Relaxed crystal structures

Ti2Ag5B2 (P-3m1), relaxed in r2SCAN:
{"group": "P-3m1", "cell": {"a": 2.985, "c": 17.032}, "sites": [["Ti", "2c", 0, 0, 0.0916], ["B", "2d", "1/3", "2/3", -0.0005], ["Ag", "2d", "1/3", "2/3", 0.2273], ["Ag", "2d", "1/3", "2/3", 0.6355], ["Ag", "1b", 0, 0, 0.5]]}

Zr2Ag5B2 (P-3m1), relaxed in r2SCAN:
{"group": "P-3m1", "cell": {"a": 3.114, "c": 17.264}, "sites": [["Zr", "2c", 0, 0, 0.1001], ["B", "2d", "1/3", "2/3", -0.0003], ["Ag", "2d", "1/3", "2/3", 0.2414], ["Ag", "2d", "1/3", "2/3", 0.628], ["Ag", "1b", 0, 0, 0.5]]}

Pd2B (Fm-3m), relaxed in r2SCAN:
{"group": "Fm-3m", "cell": {"a": 5.324}, "sites": [["Pd", "8c", 0.25, 0.25, 0.25], ["B", "4a", 0, 0, 0]]}

Li2ScAg11B4 (P-3m1), relaxed in r2SCAN:
{"group": "P-3m1", "cell": {"a": 2.997, "c": 34.311}, "sites": [["Sc", "1a", 0, 0, 0], ["B", "2d", "1/3", "2/3", 0.0517], ["B", "2d", "1/3", "2/3", 0.9484], ["Li", "2c", 0, 0, 0.0957], ["Ag", "2d", "1/3", "2/3", 0.1654], ["Ag", "2d", "1/3", "2/3", 0.7674], ["Ag", "2c", 0, 0, 0.2994], ["Ag", "2d", "1/3", "2/3", 0.3661], ["Ag", "2d", "1/3", "2/3", 0.5668], ["Ag", "1b", 0, 0, 0.5]]}

Li2ScAg11B4 (P-3m1), relaxed in PBEsol:
{"group": "P-3m1", "cell": {"a": 2.967, "c": 33.842}, "sites": [["Sc", "1a", 0, 0, 0], ["B", "2d", "1/3", "2/3", 0.0521], ["B", "2d", "1/3", "2/3", 0.948], ["Li", "2c", 0, 0, 0.0968], ["Ag", "2d", "1/3", "2/3", 0.1654], ["Ag", "2d", "1/3", "2/3", 0.7674], ["Ag", "2c", 0, 0, 0.2994], ["Ag", "2d", "1/3", "2/3", 0.3662], ["Ag", "2d", "1/3", "2/3", 0.5669], ["Ag", "1b", 0, 0, 0.5]]}

Li2TiPdAg10B4 (P3m1), relaxed in r2SCAN:
{"group": "P3m1", "cell": {"a": 2.954, "c": 34.037}, "sites": [["Ti", "1a", 0, 0, -0.0005], ["B", "1b", "1/3", "2/3", 0.0461], ["B", "1c", "2/3", "1/3", 0.0459], ["B", "1b", "1/3", "2/3", 0.9528], ["B", "1c", "2/3", "1/3", 0.9527], ["Li", "1a", 0, 0, 0.0931], ["Li", "1a", 0, 0, 0.9074], ["Pd", "1b", "1/3", "2/3", 0.1559], ["Ag", "1c", "2/3", "1/3", 0.2211], ["Ag", "1a", 0, 0, 0.2894], ["Ag", "1b", "1/3", "2/3", 0.3578], ["Ag", "1c", "2/3", "1/3", 0.4262], ["Ag", "1a", 0, 0, 0.4945], ["Ag", "1b", "1/3", "2/3", 0.5629], ["Ag", "1c", "2/3", "1/3", 0.6314], ["Ag", "1a", 0, 0, 0.6996], ["Ag", "1b", "1/3", "2/3", 0.7679], ["Ag", "1c", "2/3", "1/3", 0.8368]]}

TiAg7Cd3Al3B4 (P3m1), relaxed in r2SCAN:
{"group": "P3m1", "cell": {"a": 2.984, "c": 34.557}, "sites": [["Ti", "1a", 0, 0, 0.0013], ["B", "1b", "1/3", "2/3", 0.0488], ["B", "1c", "2/3", "1/3", 0.0503], ["B", "1b", "1/3", "2/3", 0.9527], ["B", "1c", "2/3", "1/3", 0.9529], ["Al", "1a", 0, 0, 0.0963], ["Al", "1a", 0, 0, 0.9063], ["Al", "1b", "1/3", "2/3", 0.1598], ["Ag", "1c", "2/3", "1/3", 0.2209], ["Ag", "1a", 0, 0, 0.2886], ["Cd", "1b", "1/3", "2/3", 0.3587], ["Ag", "1c", "2/3", "1/3", 0.4288], ["Ag", "1a", 0, 0, 0.496], ["Cd", "1b", "1/3", "2/3", 0.5661], ["Ag", "1c", "2/3", "1/3", 0.6362], ["Ag", "1a", 0, 0, 0.7033], ["Cd", "1b", "1/3", "2/3", 0.7732], ["Ag", "1c", "2/3", "1/3", 0.844]]}

Ti2Ag5B2 (P-3m1), relaxed in r2SCAN:
{"group": "P-3m1", "cell": {"a": 2.979, "c": 34.253}, "sites": [["Ti", "2d", "1/3", "2/3", 0.0361], ["B", "2c", 0, 0, 0.0822], ["B", "2d", "1/3", "2/3", 0.9173], ["Ti", "2d", "1/3", "2/3", 0.1283], ["Ag", "2c", 0, 0, 0.1957], ["Ag", "2d", "1/3", "2/3", 0.7359], ["Ag", "2d", "1/3", "2/3", 0.3316], ["Ag", "2c", 0, 0, 0.3989], ["Ag", "2d", "1/3", "2/3", 0.5337]]}

Ti2Ag5B2 (Pmmn), relaxed in r2SCAN:
{"group": "Pmmn", "origin": 1, "cell": {"a": 3.233, "b": 3.029, "c": 26.453}, "sites": [["Ti", "2a", 0, 0, 0.0338], ["B", "2a", 0, 0, 0.9378], ["B", "2b", 0, 0.5, 0.9032], ["Ti", "2b", 0, 0.5, 0.126], ["Ag", "2b", 0, 0.5, 0.8049], ["Ag", "2b", 0, 0.5, 0.262], ["Ag", "2b", 0, 0.5, 0.6697], ["Ag", "2b", 0, 0.5, 0.3978], ["Ag", "2b", 0, 0.5, 0.534]]}
